Relaxed surfaces of ScZrN2 (R-3m)

Miller indices refer to the conventional cell with roughly a = 3.2 Å, c = 15.7 Å. A slab's termination, or an adsorbate's site, needn't be the most stable one. Unless it was free, the lattice is the bulk crystal's, which may come from another functional.

A (10-14) slab (14 N, 7 Sc and 7 Zr atoms), relaxed in r2SCAN+rVV10:
28
Lattice="3.204 0 0 0 6.4116 0 0 0 28.6009" pbc="T T F"
N 0 3.244 7.502
N 0 6.407 7.496
Sc 1.602 1.624 7.579
Zr 1.602 4.815 7.603
N 1.602 1.636 9.725
N 1.602 4.807 9.722
Zr 0 0.039 9.797
Sc 0 3.195 9.796
Zr 1.602 1.595 12.009
Sc 1.602 4.823 12.026
N 0 3.222 12.052
N 0 6.399 12.069
Sc 0 0 14.3
N 1.602 1.609 14.302
Zr 0 3.206 14.3
N 1.602 4.803 14.299
N 0 0.013 16.532
N 0 3.19 16.548
Sc 1.602 1.589 16.575
Zr 1.602 4.817 16.592
Sc 0 3.217 18.805
Zr 0 6.373 18.804
N 1.602 1.605 18.879
N 1.602 4.776 18.876
Zr 1.602 1.597 20.998
Sc 1.602 4.788 21.022
N 0 0.004 21.105
N 0 3.168 21.099

A (10-17) slab (28 N, 14 Sc and 14 Zr atoms), relaxed in r2SCAN+rVV10:
56
Lattice="6.4081 0 0 -1.602 8.3271 0 0 0 27.2145" pbc="T T F"
Sc 4.809 7.981 7.555
N -0.124 6.652 7.998
N 3.331 6.655 8.012
Zr 4.81 5.142 8.537
Zr 1.598 5.317 8.452
N 3.18 3.718 8.835
N 0.036 3.754 8.862
Sc 1.619 2.24 9.29
Sc 4.783 2.189 9.32
N -0.001 0.627 9.508
N 3.206 0.689 9.746
Zr 0.032 7.489 10.074
Zr 3.178 7.483 10.076
N 4.808 5.842 10.539
N 1.606 5.862 10.503
Sc 0.012 4.318 11.039
Sc 3.193 4.318 11.042
N 1.603 2.789 11.408
N 4.807 2.784 11.412
Zr 0.004 1.208 11.818
Zr 3.203 1.244 11.897
N 0.007 8.014 12.313
N 3.198 8.013 12.299
Sc 1.597 6.491 12.72
Sc 4.814 6.479 12.742
N 0 4.946 13.155
N 3.205 4.949 13.158
Zr 1.59 3.389 13.613
Zr 4.818 3.386 13.602
N 0 1.83 14.06
N 3.203 1.826 14.056
Sc 1.594 0.297 14.473
Sc 4.811 0.284 14.494
N 1.609 7.089 14.915
N 4.799 7.088 14.902
Zr 3.205 5.531 15.317
Zr -0.004 5.567 15.396
N 1.601 3.991 15.803
N 4.805 3.986 15.807
Sc -0.012 2.457 16.175
Sc 3.215 2.457 16.173
N 1.6 0.933 16.676
N 4.802 0.913 16.712
Zr 1.628 7.619 17.138
Zr 4.774 7.613 17.141
N 3.202 6.086 17.468
N 0.001 6.148 17.706
Sc 4.79 4.535 17.925
Sc 1.625 4.586 17.895
N -0.036 3.021 18.353
N 3.228 3.057 18.38
Zr 1.599 1.633 18.678
Zr 4.81 1.458 18.762
N 0.124 0.123 19.217
N 3.077 0.12 19.203
Sc -0.003 7.121 19.66

A (10-17) slab (14 N, 7 Sc and 7 Zr atoms), relaxed in r2SCAN+rVV10 with the first 10 atoms held:
28
Lattice="3.204 0 0 -1.602 8.3271 0 0 0 26.7807" pbc="T T F"
N 1.602 2.774 11.424
Zr 0 1.23 11.862
N 0 8.013 12.301
Sc 1.602 6.472 12.735
N 0 4.932 13.169
Zr 1.602 3.388 13.607
N 0 1.843 14.046
Sc 1.602 0.303 14.48
N 1.602 7.089 14.914
Zr 0 5.545 15.352
Sc 1.602 8.175 7.59
N 0 6.76 7.947
Zr 1.602 5.243 8.51
N 0 3.748 8.869
Sc 1.602 2.247 9.253
N 0 0.634 9.624
Zr 0 7.453 10.133
N 1.602 5.844 10.543
Sc 0 4.308 11.051
N 1.602 3.998 15.817
Sc 0 2.472 16.19
N 1.602 0.912 16.716
Zr 1.602 7.653 17.276
N 0 6.121 17.487
Sc 1.602 4.572 17.902
N 0 3.147 18.357
Zr 1.602 1.559 18.783
N 0 0.29 19.086

A (1 0 -1 10) slab (16 N, 8 Sc and 8 Zr atoms), relaxed in r2SCAN+rVV10 with the first 12 atoms held:
32
Lattice="3.204 0 0 0 10.6288 0 0 0 26.6227" pbc="T T F"
N 0 3.863 11.606
N 1.602 9.18 11.601
Sc 1.602 2.415 12.287
Zr 0 7.729 12.287
N 0 0.966 12.968
N 1.602 6.278 12.974
Sc 0 4.829 13.654
Zr 1.602 10.144 13.654
N 1.602 3.381 14.335
N 0 8.692 14.341
Zr 0 1.93 15.022
Sc 1.602 7.244 15.022
N 0 1.569 7.71
Zr 1.602 0.418 8.229
N 0 9.532 8.964
N 1.602 4.2 9.086
Zr 0 2.929 9.283
Sc 1.602 8.233 9.617
N 1.602 1.363 10.193
N 0 6.798 10.332
Zr 1.602 5.283 10.777
Sc 0 0.003 10.941
N 0 5.833 15.715
N 1.602 0.481 15.761
Zr 1.602 4.326 16.393
Sc 0 9.566 16.372
N 0 2.887 17.107
N 1.602 8.166 17.053
Sc 1.602 1.516 17.689
Zr 0 6.746 17.655
N 1.602 5.349 18.465
Sc 0 4.002 19.018
